Relaxed structures from a DFT study of a single Co adatom on Si(111), with one H on each top Si atom

They can include metastable forms and reference structures, such as a clean host or a free molecule. Learned potentials proposed many of the starting structures, and made any amorphous part.

A clean slab (H18Si54), relaxed in r2SCAN+rVV10 with the first 27 atoms held:
72
Lattice="11.531 0 0 -5.7655 9.9861 0 0 0 25.5" pbc="T T F"
H 1.922 1.11 2
H 5.765 1.11 2
H 9.609 1.11 2
H 0 4.438 2
H 3.844 4.438 2
H 7.687 4.438 2
H -1.922 7.767 2
H 1.922 7.767 2
H 5.766 7.767 2
Si 1.922 1.11 3.496
Si 5.765 1.11 3.496
Si 9.609 1.11 3.496
Si 0 4.438 3.496
Si 3.844 4.438 3.496
Si 7.687 4.438 3.496
Si -1.922 7.767 3.496
Si 1.922 7.767 3.496
Si 5.766 7.767 3.496
Si 0 0 4.28
Si 3.844 0 4.28
Si 7.687 0 4.28
Si -1.922 3.329 4.28
Si 1.922 3.329 4.28
Si 5.766 3.329 4.28
Si -3.844 6.657 4.28
Si 0 6.657 4.28
Si 3.844 6.657 4.28
Si 0 0 6.628
Si 3.844 0 6.628
Si 7.687 0 6.628
Si -1.922 3.329 6.628
Si 1.922 3.329 6.628
Si 5.766 3.329 6.628
Si -3.844 6.657 6.628
Si 0 6.657 6.628
Si 3.844 6.657 6.628
Si 0 2.219 7.413
Si 3.844 2.219 7.413
Si 7.687 2.219 7.413
Si -1.922 5.548 7.413
Si 1.922 5.548 7.413
Si 5.766 5.548 7.413
Si -3.844 8.877 7.413
Si 0 8.877 7.413
Si 3.844 8.877 7.413
Si 0 2.219 9.764
Si 3.844 2.219 9.764
Si 7.687 2.219 9.764
Si -1.922 5.548 9.764
Si 1.922 5.548 9.764
Si 5.766 5.548 9.764
Si -3.844 8.877 9.764
Si 0 8.877 9.764
Si 3.844 8.877 9.764
Si 1.922 1.11 10.524
Si 5.765 1.11 10.524
Si 9.609 1.11 10.524
Si 0 4.438 10.524
Si 3.844 4.438 10.524
Si 7.687 4.438 10.524
Si -1.922 7.767 10.524
Si 1.922 7.767 10.524
Si 5.766 7.767 10.524
H 1.922 1.11 12.02
H 5.765 1.11 12.02
H 9.609 1.11 12.02
H 0 4.438 12.02
H 3.844 4.438 12.02
H 7.687 4.438 12.02
H -1.922 7.767 12.02
H 1.922 7.767 12.02
H 5.766 7.767 12.02

A clean slab (H18Si54), relaxed in rev-vdW-DF2 with the first 27 atoms held:
72
Lattice="11.531 0 0 -5.7655 9.9861 0 0 0 25.5" pbc="T T F"
H 1.922 1.11 2
H 5.765 1.11 2
H 9.609 1.11 2
H 0 4.438 2
H 3.844 4.438 2
H 7.687 4.438 2
H -1.922 7.767 2
H 1.922 7.767 2
H 5.766 7.767 2
Si 1.922 1.11 3.496
Si 5.765 1.11 3.496
Si 9.609 1.11 3.496
Si 0 4.438 3.496
Si 3.844 4.438 3.496
Si 7.687 4.438 3.496
Si -1.922 7.767 3.496
Si 1.922 7.767 3.496
Si 5.766 7.767 3.496
Si 0 0 4.28
Si 3.844 0 4.28
Si 7.687 0 4.28
Si -1.922 3.329 4.28
Si 1.922 3.329 4.28
Si 5.766 3.329 4.28
Si -3.844 6.657 4.28
Si 0 6.657 4.28
Si 3.844 6.657 4.28
Si 0 0 6.636
Si 3.844 0 6.636
Si 7.687 0 6.636
Si -1.922 3.329 6.636
Si 1.922 3.329 6.636
Si 5.766 3.329 6.636
Si -3.844 6.657 6.636
Si 0 6.657 6.636
Si 3.844 6.657 6.636
Si 0 2.219 7.43
Si 3.844 2.219 7.43
Si 7.687 2.219 7.43
Si -1.922 5.548 7.43
Si 1.922 5.548 7.43
Si 5.766 5.548 7.43
Si -3.844 8.877 7.43
Si 0 8.877 7.43
Si 3.844 8.877 7.43
Si 0 2.219 9.788
Si 3.844 2.219 9.788
Si 7.687 2.219 9.788
Si -1.922 5.548 9.788
Si 1.922 5.548 9.788
Si 5.766 5.548 9.788
Si -3.844 8.877 9.788
Si 0 8.877 9.788
Si 3.844 8.877 9.788
Si 1.922 1.11 10.556
Si 5.765 1.11 10.556
Si 9.609 1.11 10.556
Si 0 4.438 10.556
Si 3.844 4.438 10.556
Si 7.687 4.438 10.556
Si -1.922 7.767 10.556
Si 1.922 7.767 10.556
Si 5.766 7.767 10.556
H 1.922 1.11 12.062
H 5.765 1.11 12.062
H 9.609 1.11 12.062
H 0 4.438 12.062
H 3.844 4.438 12.062
H 7.687 4.438 12.062
H -1.922 7.767 12.062
H 1.922 7.767 12.062
H 5.766 7.767 12.062

A clean slab (H18Si54), relaxed in PBEsol with the first 27 atoms held:
72
Lattice="11.531 0 0 -5.7655 9.9861 0 0 0 25.5" pbc="T T F"
H 1.922 1.11 2
H 5.765 1.11 2
H 9.609 1.11 2
H 0 4.438 2
H 3.844 4.438 2
H 7.687 4.438 2
H -1.922 7.767 2
H 1.922 7.767 2
H 5.766 7.767 2
Si 1.922 1.11 3.496
Si 5.765 1.11 3.496
Si 9.609 1.11 3.496
Si 0 4.438 3.496
Si 3.844 4.438 3.496
Si 7.687 4.438 3.496
Si -1.922 7.767 3.496
Si 1.922 7.767 3.496
Si 5.766 7.767 3.496
Si 0 0 4.28
Si 3.844 0 4.28
Si 7.687 0 4.28
Si -1.922 3.329 4.28
Si 1.922 3.329 4.28
Si 5.766 3.329 4.28
Si -3.844 6.657 4.28
Si 0 6.657 4.28
Si 3.844 6.657 4.28
Si 0 0 6.625
Si 3.844 0 6.625
Si 7.687 0 6.625
Si -1.922 3.329 6.625
Si 1.922 3.329 6.625
Si 5.766 3.329 6.625
Si -3.844 6.657 6.625
Si 0 6.657 6.625
Si 3.844 6.657 6.625
Si 0 2.219 7.407
Si 3.844 2.219 7.407
Si 7.687 2.219 7.407
Si -1.922 5.548 7.407
Si 1.922 5.548 7.407
Si 5.766 5.548 7.407
Si -3.844 8.877 7.407
Si 0 8.877 7.407
Si 3.844 8.877 7.407
Si 0 2.219 9.755
Si 3.844 2.219 9.755
Si 7.687 2.219 9.755
Si -1.922 5.548 9.755
Si 1.922 5.548 9.755
Si 5.766 5.548 9.755
Si -3.844 8.877 9.755
Si 0 8.877 9.755
Si 3.844 8.877 9.755
Si 1.922 1.11 10.512
Si 5.765 1.11 10.512
Si 9.609 1.11 10.512
Si 0 4.438 10.512
Si 3.844 4.438 10.512
Si 7.687 4.438 10.512
Si -1.922 7.767 10.512
Si 1.922 7.767 10.512
Si 5.766 7.767 10.512
H 1.922 1.11 12.019
H 5.765 1.11 12.019
H 9.609 1.11 12.019
H 0 4.438 12.019
H 3.844 4.438 12.019
H 7.687 4.438 12.019
H -1.922 7.767 12.019
H 1.922 7.767 12.019
H 5.766 7.767 12.019
